Relaxed surfaces of HgOF2H2 (P21)

Miller indices refer to the conventional cell with roughly a = 6.9 Å, b = 4.9 Å, c = 8.4 Å, beta = 90.3°. A slab's termination, or an adsorbate's site, needn't be the most stable one. Unless it was free, the lattice is the bulk crystal's, which may come from another functional.

A (001) slab (16 F, 16 H, 8 Hg and 8 O atoms), relaxed in r2SCAN+rVV10:
48
Lattice="4.8951 0 0 0 6.9762 0 0 0 28.2718" pbc="T T F"
F 1.528 3.109 7.089
O 0.525 6.604 7.185
H 1.453 6.604 7.595
H 2.411 3.116 7.67
Hg 4.553 1.387 7.805
Hg 4.533 4.856 7.799
F 2.76 6.633 8.194
O 3.573 3.119 8.282
H 3.002 6.673 9.561
H 3.595 3.195 9.715
F 1.346 4.703 9.673
F 1.174 1.56 9.827
F 3.43 6.738 10.454
H 1.254 4.443 10.619
H 0.897 1.182 10.704
F 3.771 3.321 10.694
F 0.738 0.787 12.018
O 1.353 4.258 12.087
H 0.45 4.235 12.544
Hg 2.455 2.488 12.64
H 4.296 0.698 12.701
Hg 2.39 5.972 12.702
O 3.46 0.711 13.261
F 4.078 4.224 13.355
F 1.63 2.752 14.917
O 1.013 6.265 15.011
Hg 4.838 1.004 15.57
Hg 0.008 4.488 15.632
H 1.849 6.278 15.57
H 2.897 2.741 15.727
O 3.8 2.718 16.184
F 3.186 6.19 16.254
F 1.324 3.655 17.578
H 3.345 5.794 17.568
H 3.702 2.533 17.653
F 0.982 0.238 17.817
F 3.621 5.416 18.444
F 3.794 2.273 18.599
H 1.148 3.782 18.557
H 0.554 0.303 18.71
O 1.126 3.857 19.99
F 0.312 0.343 20.078
Hg 2.085 2.12 20.473
Hg 2.105 5.589 20.466
H 4.859 3.86 20.601
H 3.901 0.372 20.677
O 2.972 0.373 21.087
F 3.976 3.867 21.182

A (001) slab (24 F, 24 H, 12 Hg and 12 O atoms), relaxed in r2SCAN+rVV10 with the first 28 atoms held:
72
Lattice="4.8951 0 0 0 6.9762 0 0 0 36.1705" pbc="T T F"
O 3.265 0.767 13.261
F 3.882 4.254 13.303
F 1.434 2.722 14.969
O 0.817 6.209 15.011
Hg 4.645 0.964 15.545
Hg 4.664 4.443 15.598
H 1.647 6.221 15.578
H 2.693 2.698 15.801
O 3.617 2.678 16.212
F 3.016 6.178 16.215
F 1.375 4.173 17.52
H 3.248 6.075 17.584
F 1.165 0.908 17.67
H 3.636 2.694 17.68
H 1.188 4.195 18.491
F 3.613 5.982 18.5
H 0.801 0.815 18.586
F 3.823 2.717 18.65
F 0.568 0.711 19.956
O 1.169 4.211 19.958
H 0.246 4.191 20.37
H 4.095 0.668 20.592
Hg 2.216 2.446 20.572
Hg 2.197 5.926 20.626
O 3.265 0.681 21.16
F 3.882 4.167 21.202
F 1.434 2.636 22.867
O 0.817 6.122 22.91
F 1.363 3.104 7.071
O 0.367 6.598 7.182
H 1.291 6.599 7.599
H 2.247 3.111 7.652
Hg 4.39 1.384 7.793
Hg 4.368 4.851 7.789
F 2.602 6.632 8.204
O 3.406 3.114 8.265
H 2.843 6.659 9.568
H 3.425 3.169 9.708
F 1.189 4.689 9.651
F 1.009 1.538 9.816
F 3.265 6.709 10.466
H 1.095 4.458 10.604
H 0.72 1.185 10.696
F 3.601 3.27 10.686
F 0.544 0.813 12.022
O 1.166 4.3 12.077
H 0.251 4.279 12.511
H 4.095 0.754 12.691
Hg 2.237 2.532 12.657
Hg 2.197 6.018 12.711
Hg 4.644 0.871 23.46
Hg 4.685 4.357 23.514
H 1.647 6.135 23.479
H 2.699 2.611 23.66
O 3.614 2.59 24.093
F 2.992 6.076 24.148
F 1.154 3.62 25.484
H 3.167 5.705 25.475
H 3.542 2.432 25.567
F 0.818 0.181 25.704
F 3.457 5.351 26.354
F 3.637 2.201 26.519
H 0.977 3.721 26.463
H 0.396 0.231 26.603
O 0.958 3.775 27.906
F 0.155 0.257 27.966
Hg 1.92 2.038 28.382
Hg 1.942 5.506 28.378
H 4.694 3.779 28.518
H 3.739 0.29 28.571
O 2.814 0.291 28.988
F 3.81 3.785 29.099
